Relaxed surfaces of TiPt7 (Fm-3m)

Miller indices refer to the conventional cell with roughly a = 7.9 Å. A slab's termination, or an adsorbate's site, needn't be the most stable one. Unless it was free, the lattice is the bulk crystal's, which may come from another functional.

A (111) slab (21 Pt and 3 Ti atoms), relaxed in r2SCAN with the first 8 atoms held:
24
Lattice="5.5623 0 0 -2.7811 4.8171 0 0 0 26.0539" pbc="T T F"
Pt 0 1.606 11.892
Pt 2.781 1.606 11.892
Pt -1.391 4.014 11.892
Pt 1.391 4.014 11.892
Pt 1.391 0.803 14.162
Pt 4.172 0.803 14.162
Ti 0 3.211 14.162
Pt 2.781 3.211 14.162
Pt 1.371 0.791 7.345
Pt 4.191 0.791 7.345
Pt 2.781 3.234 7.345
Pt 0 3.211 7.353
Ti 0 0 9.399
Pt 2.781 0.004 9.643
Pt 1.394 2.407 9.643
Pt 4.168 2.407 9.643
Pt 0 0 16.444
Pt -1.389 2.41 16.435
Pt 1.389 2.41 16.435
Pt 0 4.815 16.435
Ti 2.781 1.606 18.623
Pt 0 1.596 18.716
Pt -1.399 4.019 18.716
Pt 1.399 4.019 18.716

A (331) slab (42 Pt and 6 Ti atoms), relaxed in r2SCAN with the first 20 atoms held:
48
Lattice="5.5623 0 0 2.7811 12.1226 0 0 0 25.5278" pbc="T T F"
Pt 1.391 2.233 10.959
Pt 4.172 2.233 10.959
Pt 2.781 8.294 10.959
Pt 5.562 8.294 10.959
Ti 2.781 4.466 11.862
Pt 5.562 4.466 11.862
Pt 4.172 10.528 11.862
Pt 6.953 10.528 11.862
Pt 2.781 0.638 12.764
Pt 5.562 0.638 12.764
Pt 4.172 6.699 12.764
Pt 6.953 6.699 12.764
Pt 1.391 2.871 13.666
Pt 4.172 2.871 13.666
Pt 2.781 8.932 13.666
Ti 5.562 8.932 13.666
Pt 2.781 5.104 14.569
Pt 5.562 5.104 14.569
Pt 4.172 11.166 14.569
Pt 6.953 11.166 14.569
Pt 2.782 11.588 7.635
Pt 5.563 11.634 7.556
Pt 1.379 1.704 8.267
Pt 4.186 1.703 8.267
Pt 2.779 7.614 8.325
Ti 5.565 7.678 8.445
Pt 4.201 9.764 9.003
Pt 6.924 9.766 9.004
Pt 5.562 3.852 9.089
Pt 2.782 3.883 9.22
Ti 5.562 0.146 9.986
Pt 4.196 6.037 9.956
Pt 6.929 6.035 9.956
Pt 5.561 12.101 10.135
Pt 4.177 7.381 15.422
Pt 6.948 7.38 15.422
Pt 2.781 1.348 15.542
Ti 5.563 1.292 15.675
Pt 1.381 3.498 16.398
Pt 4.181 3.498 16.398
Pt 5.563 9.567 16.361
Pt 2.782 9.597 16.592
Ti 2.782 5.787 17.179
Pt 4.131 11.873 17.157
Pt 6.994 11.874 17.157
Pt 5.562 5.615 17.261
Pt 4.141 7.727 18.063
Pt 6.984 7.727 18.062

A (211) slab (49 Pt and 7 Ti atoms), relaxed in r2SCAN with the first 24 atoms held:
56
Lattice="5.5623 0 0 0 13.6247 0 0 0 25.1369" pbc="T T F"
Ti 0 4.542 10.561
Pt 2.781 4.542 10.561
Pt 0 11.354 10.561
Pt 2.781 11.354 10.561
Pt 1.391 2.271 11.364
Pt 4.172 2.271 11.364
Pt 1.391 9.083 11.364
Pt 4.172 9.083 11.364
Pt 0 0 12.167
Ti 2.781 0 12.167
Pt 0 6.812 12.167
Pt 2.781 6.812 12.167
Pt 1.391 4.542 12.97
Pt 4.172 4.542 12.97
Pt 1.391 11.354 12.97
Pt 4.172 11.354 12.97
Pt 0 2.271 13.773
Pt 2.781 2.271 13.773
Ti 0 9.083 13.773
Pt 2.781 9.083 13.773
Pt 1.391 0 14.576
Pt 4.172 0 14.576
Pt 1.391 6.812 14.576
Pt 4.172 6.812 14.576
Pt 0 6.687 7.506
Pt 2.781 6.877 7.503
Ti 0 13.52 7.545
Pt 2.781 13.456 7.497
Pt 1.379 11.245 8.16
Pt 4.183 11.245 8.16
Pt 1.341 4.429 8.256
Pt 4.221 4.429 8.256
Pt 0 2.098 8.659
Ti 2.781 8.992 8.699
Pt 2.781 2.226 8.789
Pt 0 9.03 8.852
Pt 1.392 0.03 9.794
Pt 4.171 0.03 9.794
Pt 1.391 6.815 9.828
Pt 4.171 6.815 9.828
Pt 0 4.488 15.313
Pt 0 11.286 15.315
Pt 2.781 11.321 15.385
Ti 2.781 4.59 15.476
Pt 1.362 9.091 16.222
Pt 4.2 9.091 16.222
Pt 1.374 2.262 16.28
Pt 4.188 2.262 16.28
Ti 0 13.612 16.895
Pt 2.781 0.121 17.021
Pt 0 6.882 16.988
Pt 2.781 6.898 16.998
Pt 1.428 4.649 17.583
Pt 4.134 4.649 17.583
Pt 1.353 11.608 17.659
Pt 4.209 11.608 17.659
